Relaxed structures from a DFT study of randomly placed Mo atoms on Hf sites in HfN (Fm-3m); 2.9 per 100 lattice sites, or 6% of the Hf sites

They can include metastable forms, forms that only their symmetry keeps from distorting, and reference structures, such as a clean host or a free molecule. Many lattices were held, and may come from another functional. Learned potentials proposed many of the starting structures, and made any amorphous part.

A periodic cell (98 Hf, 6 Mo and 104 N atoms), relaxed in PBEsol with the lattice free:
208
Lattice="6.7325 -8.9657 6.726 -11.1916 -6.7052 -0.0039 4.4837 -6.7236 -11.2046" pbc="T T T"
N -4.458 -15.687 -8.959
N -2.217 -13.451 -8.969
Mo -4.511 -13.384 -8.951
Hf 0.044 -13.431 -8.96
Hf -2.244 -11.209 -8.958
N -0.014 -11.182 -8.971
Hf 2.225 -11.199 -8.956
N -4.465 -11.122 -8.984
N -2.245 -8.954 -8.961
N 2.255 -8.952 -8.963
Hf 0.007 -8.935 -8.953
Hf 4.511 -8.944 -8.956
N 4.418 -6.73 -8.985
Hf 2.185 -6.714 -8.945
Hf -0.019 -15.663 -6.755
Hf -4.475 -11.203 -6.751
Hf 2.22 -8.93 -6.759
N -0.002 -17.925 -6.708
Mo -2.28 -17.834 -6.724
Hf -4.424 -15.694 -6.75
N 2.243 -15.702 -6.706
N -2.223 -15.597 -6.715
N -4.461 -13.453 -6.676
N -0.007 -13.454 -6.704
Hf -2.26 -13.398 -6.746
Hf 2.255 -13.449 -6.715
N 4.497 -13.44 -6.727
Hf 6.727 -13.421 -6.716
N -6.72 -11.186 -6.726
N -2.229 -11.188 -6.723
Hf 0.023 -11.231 -6.733
N 2.253 -11.183 -6.706
Hf 4.458 -11.204 -6.72
N 6.663 -11.199 -6.721
N -4.466 -8.956 -6.731
Hf -2.231 -8.95 -6.736
N 0.001 -8.992 -6.712
N 4.494 -8.959 -6.715
Mo 0.037 -6.725 -6.717
N 2.309 -6.723 -6.713
Hf 4.544 -6.726 -6.75
Hf 2.222 -4.501 -6.733
Hf 2.229 -20.17 -4.483
N -2.212 -17.914 -4.452
Hf -0.004 -17.927 -4.512
N 2.236 -17.932 -4.483
Hf 4.499 -17.923 -4.465
N 6.742 -17.919 -4.472
N -4.458 -15.677 -4.498
Hf -2.205 -15.701 -4.497
N 0.005 -15.699 -4.52
Hf 2.223 -15.687 -4.47
N 4.486 -15.682 -4.471
Hf 6.744 -15.67 -4.542
N 8.993 -15.667 -4.474
N -2.217 -13.454 -4.49
N 2.248 -13.432 -4.474
Hf 4.489 -13.443 -4.473
N 6.754 -13.435 -4.473
Hf 9.007 -13.419 -4.534
Hf -6.71 -11.202 -4.48
N -4.468 -11.191 -4.501
Hf -2.224 -11.191 -4.481
N 0.013 -11.193 -4.472
Hf 2.241 -11.172 -4.456
N 4.495 -11.197 -4.475
Hf 6.759 -11.204 -4.5
N 2.249 -8.953 -4.536
Hf 4.473 -8.958 -4.473
N -6.716 -8.948 -4.501
Hf -4.471 -8.94 -4.489
N -2.212 -8.946 -4.493
Hf 0.034 -8.93 -4.484
N -4.459 -6.714 -4.502
Hf -2.203 -6.717 -4.508
Hf 2.221 -6.743 -4.488
N 4.473 -6.73 -4.494
Hf 0.017 -4.508 -4.501
N 2.245 -4.505 -4.488
N 0.022 -20.15 -4.445
Hf 0.013 -13.466 -4.447
Hf -4.451 -13.444 -4.431
N 0.01 -6.726 -4.448
N 0.01 -17.974 -2.267
N -2.218 -15.674 -2.256
N 6.739 -15.68 -2.283
N 8.994 -13.436 -2.263
N -6.712 -11.205 -2.253
N 6.737 -11.215 -2.259
Hf -2.263 -8.961 -2.252
Mo 2.206 -9.002 -2.276
N -0.043 -8.943 -2.254
N -2.215 -6.72 -2.259
N 2.257 -6.714 -2.263
Hf -2.252 -4.468 -2.253
N -0.002 -4.496 -2.259
Hf 0.056 -20.214 -2.213
Hf -2.206 -17.898 -2.208
Hf 2.227 -17.851 -2.241
Hf -4.45 -15.677 -2.245
Mo 0.057 -15.698 -2.245
N 2.33 -15.68 -2.241
Hf 4.565 -15.677 -2.216
Hf 2.238 -13.509 -2.242
Hf 6.737 -13.462 -2.226
N -4.466 -13.436 -2.247
Hf -2.214 -13.449 -2.237
N 0.012 -13.398 -2.236
N 4.487 -13.436 -2.235
N 2.26 -11.271 -2.241
Hf -4.469 -11.185 -2.245
N -2.202 -11.204 -2.24
Hf 4.479 -11.181 -2.23
Hf 0.056 -11.134 -2.233
Hf -6.7 -8.958 -2.237
N -4.471 -8.953 -2.234
N 4.499 -8.959 -2.244
N -8.945 -8.921 -2.239
N -6.736 -6.712 -2.219
Hf -4.473 -6.718 -2.248
Hf 0.037 -6.734 -2.2
Hf 4.475 -6.737 -2.233
Hf 2.24 -4.456 -2.24
Hf 0.013 -2.277 -2.229
Hf -4.458 -13.445 -0.055
N -2.206 -17.926 0
Hf 0.039 -17.897 -0.029
N -4.459 -15.662 0.015
Hf -2.21 -15.676 -0.004
N 0.005 -15.672 0.04
Hf 2.204 -15.684 -0.019
N 4.472 -15.68 0.002
Hf 4.514 -13.453 -0.003
N -2.215 -13.438 0.016
Hf 0.019 -13.449 -0.024
N 2.263 -13.433 -0.007
N 6.734 -13.406 0
Hf -6.716 -11.187 -0.042
N -4.474 -11.199 0.031
Hf -2.223 -11.196 -0.002
N 0.018 -11.209 -0.011
Hf 2.25 -11.173 -0.02
N 4.486 -11.209 -0.006
Hf 6.73 -11.162 -0.016
Hf -4.475 -8.952 0.019
N -2.216 -8.951 0.002
Hf 0.036 -8.969 -0.017
N 2.26 -8.951 0.021
Hf 4.486 -8.969 -0.012
Hf -8.958 -8.944 0.021
N -6.72 -8.941 0.022
N -8.957 -6.709 -0.023
Hf -6.742 -6.7 0.01
N -4.485 -6.715 0.002
Hf -2.23 -6.714 -0.008
N 0.009 -6.732 0.001
Hf 2.25 -6.728 -0.019
N 4.486 -6.724 0.025
N -6.737 -4.473 0.005
Hf -4.476 -4.48 0.005
N -2.229 -4.48 0.002
Hf 0.021 -4.482 -0.011
N 2.253 -4.485 0.024
Hf -2.236 -2.238 0.011
N 0 -2.215 0.007
Hf -2.232 -17.918 2.23
N -2.222 -15.666 2.235
Hf 2.256 -13.453 2.237
N -4.467 -13.433 2.215
N 0 -13.442 2.229
N 4.506 -13.45 2.229
N -6.709 -11.183 2.21
N -2.248 -11.2 2.247
Hf 0.02 -11.195 2.234
N 2.262 -11.198 2.227
Hf 4.501 -11.202 2.226
N 6.728 -11.201 2.241
N -4.489 -8.97 2.243
N 0.007 -8.956 2.23
N 4.498 -8.942 2.236
N -2.227 -6.724 2.237
Hf 0.003 -6.715 2.222
N 2.264 -6.719 2.238
N 0.016 -4.462 2.24
Hf 0.018 -15.676 2.287
Hf -4.469 -15.643 2.277
Hf -2.25 -13.423 2.269
Hf -4.5 -11.226 2.302
Hf -6.722 -8.963 2.267
Hf -2.247 -8.969 2.258
Hf 2.263 -8.944 2.289
Hf 4.511 -6.695 2.293
Hf 2.277 -4.518 2.273
N -4.474 -15.735 4.495
Hf -2.259 -15.638 4.455
Mo -4.382 -13.485 4.494
N -2.147 -13.429 4.499
Hf 0.052 -13.434 4.483
N 2.26 -13.439 4.49
Hf -2.235 -11.222 4.484
N -0.008 -11.195 4.485
Hf 2.243 -11.195 4.482
N 4.499 -11.196 4.482
Hf 0.02 -8.956 4.48
Hf 4.507 -8.974 4.477
N 2.265 -8.942 4.478
N 4.507 -6.706 4.48
Hf -4.439 -15.641 6.708

A periodic cell (98 Hf, 6 Mo and 104 N atoms), relaxed in PBEsol with the lattice free:
208
Lattice="-11.1924 -0.0019 -6.7041 -4.4928 8.9688 8.9679 4.4932 8.9644 -8.9633" pbc="T T T"
Hf -4.453 8.925 -13.463
N -6.71 8.964 -13.429
N -6.716 6.713 -11.203
Hf -4.47 6.731 -11.151
Hf -6.711 8.959 -11.171
N -4.468 8.963 -11.2
Hf -2.226 8.957 -11.182
N 0.004 8.954 -11.218
N -6.729 11.202 -11.169
Hf -4.469 11.202 -11.188
N -8.887 13.416 -11.16
Hf -8.942 6.796 -11.146
Mo -8.991 8.915 -9.062
Hf -8.944 4.427 -8.979
N -6.718 4.489 -8.961
N -4.465 6.727 -8.951
Hf -2.203 6.743 -8.965
N -2.232 8.965 -8.956
N 2.326 8.967 -8.971
N -4.483 11.2 -8.953
N -8.945 6.664 -8.935
Hf -6.728 6.742 -8.948
Mo 0.06 8.946 -8.924
N -6.709 8.968 -8.946
Hf -4.471 8.969 -8.947
N -8.954 11.205 -8.928
Hf -6.769 11.187 -8.916
Hf -2.204 11.183 -8.946
N -6.738 13.431 -8.941
Hf -8.972 13.469 -8.925
N -8.954 8.941 -6.753
Hf 2.213 8.964 -6.783
N -6.718 2.225 -6.724
Hf -8.959 2.29 -6.67
N -8.951 4.492 -6.731
Hf -6.715 4.486 -6.712
N -4.473 4.484 -6.709
Hf -2.23 4.482 -6.713
Hf -8.955 6.704 -6.715
Hf -4.47 6.726 -6.733
N -2.22 6.725 -6.716
N 2.257 6.717 -6.716
N -11.185 6.752 -6.704
N -6.721 6.752 -6.712
Hf 0.013 6.754 -6.74
Hf -11.142 9.004 -6.723
Hf -6.773 9.008 -6.731
N -4.487 8.967 -6.713
Hf -2.21 8.967 -6.732
N 0.003 8.977 -6.65
N -6.687 11.217 -6.712
Hf -4.431 11.206 -6.72
N -2.216 11.204 -6.705
Hf -0.002 11.202 -6.721
N 2.237 11.202 -6.713
Hf -11.145 13.439 -6.67
Hf -6.752 13.437 -6.706
N -4.482 13.446 -6.703
Hf -2.213 13.445 -6.7
N -8.95 13.49 -6.729
N -6.707 15.67 -6.705
Mo -9.002 15.796 -6.721
Hf -11.124 17.888 -6.699
Mo -8.955 11.176 -6.617
N 2.257 9 -4.586
Hf -11.197 2.243 -4.466
N -8.948 2.217 -4.46
Hf -6.7 2.235 -4.467
N -4.482 2.237 -4.462
N -11.213 4.478 -4.458
Hf -8.963 4.488 -4.469
N -6.715 4.483 -4.467
Hf -4.469 4.49 -4.464
N -2.215 4.481 -4.476
Hf 0.03 4.453 -4.476
N 2.249 4.54 -4.487
Hf -11.194 6.722 -4.461
Hf -6.718 6.725 -4.476
N -4.484 6.729 -4.483
Hf -2.239 6.74 -4.47
N 0.017 6.711 -4.489
N -8.95 6.758 -4.476
N -11.193 8.973 -4.477
Hf -8.968 9.009 -4.473
N -6.73 8.969 -4.49
Hf -4.475 8.964 -4.47
N -2.207 8.981 -4.481
Hf -11.185 11.21 -4.47
Hf -6.744 11.213 -4.503
N -4.482 11.206 -4.477
Hf -2.212 11.222 -4.467
N 0.016 11.186 -4.464
Hf 2.226 11.205 -4.488
N -11.188 13.448 -4.466
Hf -8.948 13.431 -4.513
N -6.725 13.448 -4.476
Hf -4.506 13.444 -4.478
N -2.24 13.445 -4.472
Hf -11.177 15.69 -4.489
Hf -6.722 15.684 -4.479
N -4.474 15.687 -4.462
Hf 0.047 8.945 -4.414
N -8.961 11.213 -4.386
Mo 0.067 13.475 -4.446
N -8.95 15.669 -4.441
Hf 0.018 2.24 -2.259
N -6.71 2.236 -2.223
Hf -4.471 2.214 -2.208
N -2.227 2.236 -2.231
Hf -11.17 4.48 -2.216
N -8.961 4.473 -2.219
Hf -6.73 4.485 -2.221
N -4.488 4.464 -2.23
Hf -2.243 4.479 -2.238
N 0.011 4.494 -2.244
N -11.225 6.733 -2.213
Hf -8.961 6.711 -2.234
N -6.717 6.727 -2.233
Hf -4.472 6.717 -2.233
N -2.22 6.729 -2.23
Hf 0.028 6.748 -2.233
N -13.439 8.918 -2.204
Hf -11.221 8.985 -2.227
N -8.969 8.968 -2.23
Hf -6.716 8.961 -2.235
N -4.481 8.967 -2.235
Hf -2.264 8.967 -2.237
N -0.037 8.985 -2.222
N -11.176 11.207 -2.234
Hf -8.937 11.215 -2.198
N -6.722 11.2 -2.246
Hf -4.475 11.224 -2.225
N -2.201 11.207 -2.239
Hf 0.059 11.209 -2.225
Hf -11.212 13.436 -2.235
N 0.014 13.433 -2.188
N -8.966 13.452 -2.238
Hf -6.721 13.452 -2.229
N -4.468 13.467 -2.236
Hf -2.215 13.453 -2.247
N -6.714 15.693 -2.236
Hf -4.47 15.698 -2.217
N -2.22 15.69 -2.235
Hf 0.025 15.664 -2.228
Hf -2.266 2.228 0.009
N -0.007 2.221 -0.012
N -4.485 2.271 0.016
Hf -8.97 4.485 0.027
N -6.708 4.464 0.02
Hf -4.47 4.517 -0.025
N -2.242 4.465 0.013
Hf 0.003 4.49 -0.005
N -13.447 6.718 -0.023
Hf -11.225 6.716 0.038
N -8.973 6.725 0.012
Hf -6.723 6.717 0.016
N -4.487 6.735 0.027
Hf -2.238 6.716 0.01
Hf -13.437 8.951 0.024
N -11.215 8.963 0.017
Hf -8.974 8.959 0.023
N -6.722 8.964 0.014
Hf -4.473 8.974 0.008
N -2.214 8.972 0.017
Hf -11.228 11.207 -0.005
N -8.973 11.202 0.01
Hf -6.712 11.213 0.011
N -4.482 11.194 0.029
Hf -2.268 11.213 -0.029
N -0.028 11.223 -0.002
Hf -8.967 13.443 0.02
Hf -4.473 13.405 0.009
N -6.715 13.466 0.019
N -2.218 13.464 0.011
N -4.484 15.645 0.007
Hf -2.289 15.716 -0.008
N -0.058 15.667 -0.008
N -13.444 11.184 0.062
N -4.484 4.464 2.221
N -8.984 8.964 2.248
N -2.225 11.207 2.21
Hf -2.264 4.487 2.262
Hf -8.929 6.719 2.259
N -6.711 6.723 2.259
Hf -4.496 6.689 2.278
N -2.254 6.743 2.254
Hf -11.239 8.934 2.262
Hf -6.722 8.963 2.261
N -4.478 8.951 2.257
Hf -2.236 8.995 2.277
N -13.437 9.063 2.251
Hf -8.957 11.214 2.25
N -6.706 11.208 2.259
Hf -4.458 11.215 2.271
Hf -2.238 13.423 2.261
N -4.478 13.471 2.25
Hf -6.722 6.704 4.491
Hf -2.277 6.652 4.458
N -4.488 6.787 4.506
N -11.21 8.962 4.503
Hf -8.972 8.964 4.459
N -6.707 8.957 4.508
Hf -4.45 9.028 4.487
Hf -6.772 11.2 4.496
N -4.534 11.216 4.491
Mo -2.265 11.223 4.494
N -4.485 8.953 6.728
Hf -6.742 8.964 6.754

A periodic cell (98 Hf, 6 Mo and 104 N atoms), relaxed in PBEsol with the lattice free:
208
Lattice="-0.0006 -8.9512 8.947 -4.4863 8.9828 8.9791 -13.4339 -2.2399 -2.238" pbc="T T T"
N -13.427 -2.235 0.004
Hf -11.201 -2.238 0.001
N -8.961 -2.234 0.01
Hf -6.721 -2.236 0.04
Hf -8.923 -0.015 0.009
Hf -4.503 0.006 0.028
N -13.442 -4.489 2.242
Hf -11.234 -4.474 2.236
N -8.988 -4.467 2.239
N -11.17 -2.232 2.243
Hf -8.904 -2.234 2.245
N -6.721 -2.209 2.245
Hf -4.537 -2.247 2.238
N -2.267 -2.249 2.247
Hf -0.004 -2.241 2.24
N -13.435 0.012 2.242
Hf -11.233 0.01 2.238
N -9 -0.001 2.233
N -4.465 -0.008 2.246
Hf -2.207 0.011 2.233
Mo -6.752 0.137 2.222
Hf -4.516 2.229 2.237
Hf -13.43 -2.238 2.253
Hf -8.916 2.201 2.253
N -2.268 2.242 2.257
N -8.954 -6.696 4.413
Hf -8.926 -4.476 4.439
Hf -6.723 -2.243 4.449
N -13.419 -6.717 4.479
Hf -11.164 -6.715 4.487
Hf -6.771 -6.674 4.464
Hf -13.44 -4.481 4.479
N -11.177 -4.478 4.493
Hf -4.492 -4.486 4.461
N -2.261 -4.441 4.476
N -13.44 -2.231 4.491
Hf -11.193 -2.243 4.483
N -8.955 -2.243 4.492
N -4.479 -2.245 4.476
Hf -2.235 -2.196 4.48
Hf -13.423 0.015 4.487
N -11.176 0.008 4.482
Hf -8.928 -0.001 4.464
N -6.726 -0.005 4.504
Hf -4.529 0 4.459
N -2.267 0.013 4.474
Hf -6.722 2.239 4.46
N -4.481 2.246 4.472
Hf -2.233 2.24 4.478
Hf -15.68 2.255 4.49
N -13.443 2.253 4.49
Hf -11.195 2.257 4.48
N -8.958 2.258 4.469
N -15.686 4.494 4.496
N -2.247 4.488 4.486
N -6.711 -4.472 4.55
N -8.953 -9.024 6.742
N -13.413 -8.949 6.696
Hf -11.161 -8.929 6.715
Hf -6.753 -8.931 6.683
Mo -8.942 -6.793 6.66
Hf -13.48 -6.708 6.716
N -11.225 -6.708 6.713
N -6.674 -6.711 6.711
Hf -4.423 -6.705 6.688
N -2.234 -6.716 6.733
N -13.396 -4.473 6.719
N -8.953 -4.509 6.656
N -4.51 -4.479 6.704
Hf -2.233 -4.488 6.694
N -11.182 -2.25 6.74
N -6.729 -2.25 6.723
Hf -13.428 -2.228 6.727
Hf -8.954 -2.243 6.734
Hf -4.488 -2.235 6.716
N -2.245 -2.24 6.712
Hf -15.673 0.009 6.719
N -13.441 0.013 6.729
Hf -11.205 -0.003 6.734
N -8.959 -0.007 6.725
N -4.479 0.009 6.709
Hf -2.245 0.006 6.73
Hf -8.967 2.247 6.722
Hf -4.499 2.249 6.719
N -15.677 2.251 6.73
Hf -13.424 2.256 6.741
N -11.19 2.251 6.74
N -6.733 2.252 6.707
N -2.245 2.253 6.721
Hf -15.677 4.499 6.728
N -13.444 4.494 6.749
Hf -11.21 4.501 6.694
N -8.967 4.498 6.74
Hf -6.716 4.508 6.731
N -4.476 4.494 6.729
Hf -13.432 6.71 6.748
Hf -11.13 -4.492 6.753
Hf -6.786 -4.489 6.773
Hf -6.716 0.003 6.764
Hf -8.961 6.741 6.773
Hf -0.016 -8.953 8.942
Hf -13.438 -8.935 8.939
N -6.718 -8.94 8.911
N -2.26 -8.949 8.942
Hf -11.122 -6.681 8.925
N -4.511 -6.706 8.934
N -2.244 -4.474 8.94
Mo -8.962 -4.41 8.883
Hf -6.723 2.262 8.94
N -11.174 -8.927 8.951
N -13.393 -6.699 8.953
N -8.949 -6.708 8.956
Hf -6.777 -6.718 8.963
Hf -2.24 -6.718 8.991
Hf -13.476 -4.468 8.961
N -11.224 -4.469 8.963
N -6.69 -4.483 8.957
Hf -4.436 -4.467 8.954
Hf -11.131 -2.263 8.981
Hf -15.678 -2.204 8.97
N -13.399 -2.233 8.964
N -8.96 -2.181 9.003
Hf -6.783 -2.246 8.979
N -4.511 -2.225 8.964
Hf -2.239 -2.217 8.951
N -15.695 0.02 8.968
Hf -13.439 0.009 8.973
N -11.192 0.012 8.98
Hf -8.96 0.036 8.98
N -6.73 0.004 8.991
Hf -4.491 0.023 8.963
N -2.245 0.016 8.966
Hf -15.695 2.249 8.984
N -13.439 2.267 8.972
Hf -11.203 2.286 8.986
N -8.967 2.26 8.993
N -4.481 2.255 8.982
N -15.665 4.498 8.979
Hf -13.408 4.516 8.998
N -11.199 4.511 8.974
Hf -8.99 4.499 8.99
N -6.744 4.504 8.999
Hf -4.494 4.492 8.972
N -8.967 6.745 8.989
Hf -6.727 6.748 8.99
N -4.482 6.737 8.974
Hf -13.437 -6.696 11.193
N -11.166 -6.685 11.173
N -6.725 -6.588 11.175
Hf -15.664 -4.459 11.212
N -13.399 -4.457 11.194
N -8.964 -4.466 11.187
N -4.514 -4.468 11.192
Hf -2.235 -4.465 11.19
Hf -11.137 -4.424 11.179
Hf -6.8 -4.394 11.152
N -15.703 -2.215 11.21
Hf -13.48 -2.22 11.194
N -11.212 -2.22 11.204
N -6.666 -2.202 11.202
Hf -4.44 -2.221 11.201
N -2.248 -2.215 11.203
Hf -15.638 0.018 11.214
N -13.412 0.038 11.224
Hf -11.18 -0.031 11.222
Hf -6.758 0.013 11.221
N -4.507 0.022 11.206
N -8.969 0.101 11.202
N -11.193 2.189 11.22
N -15.672 2.267 11.228
Hf -13.421 2.287 11.175
Hf -8.966 2.322 11.245
N -6.738 2.251 11.17
Hf -4.505 2.268 11.241
N -8.925 4.517 11.217
N -4.491 4.501 11.21
Mo -8.921 -2.147 11.283
Mo -11.192 4.42 11.277
Hf -6.691 4.476 11.252
Hf -13.434 -4.458 13.435
N -11.187 -4.459 13.407
N -6.728 -4.463 13.406
Hf -4.49 -4.45 13.434
Hf -15.674 -2.205 13.448
N -13.427 -2.207 13.444
Hf -11.186 -2.231 13.435
Hf -6.768 -2.241 13.414
N -4.507 -2.201 13.439
Hf -8.933 0.028 13.426
N -6.72 -0.009 13.441
Hf -4.504 0.051 13.446
Mo -6.779 2.267 13.427
Hf -8.961 -4.434 13.452
N -8.973 -2.205 13.517
N -15.697 0.033 13.452
Hf -13.448 0.046 13.477
N -11.188 0.046 13.45
N -9.038 2.265 13.453
N -4.472 2.268 13.456
Hf -4.506 4.484 13.453
N -15.684 -2.197 15.687
N -11.195 -2.198 15.696
N -6.731 -2.199 15.667
Hf -4.496 -2.212 15.681
N -8.989 0.038 15.687
Hf -6.727 0.046 15.668
N -4.484 0.03 15.684
Hf -4.513 2.273 15.675
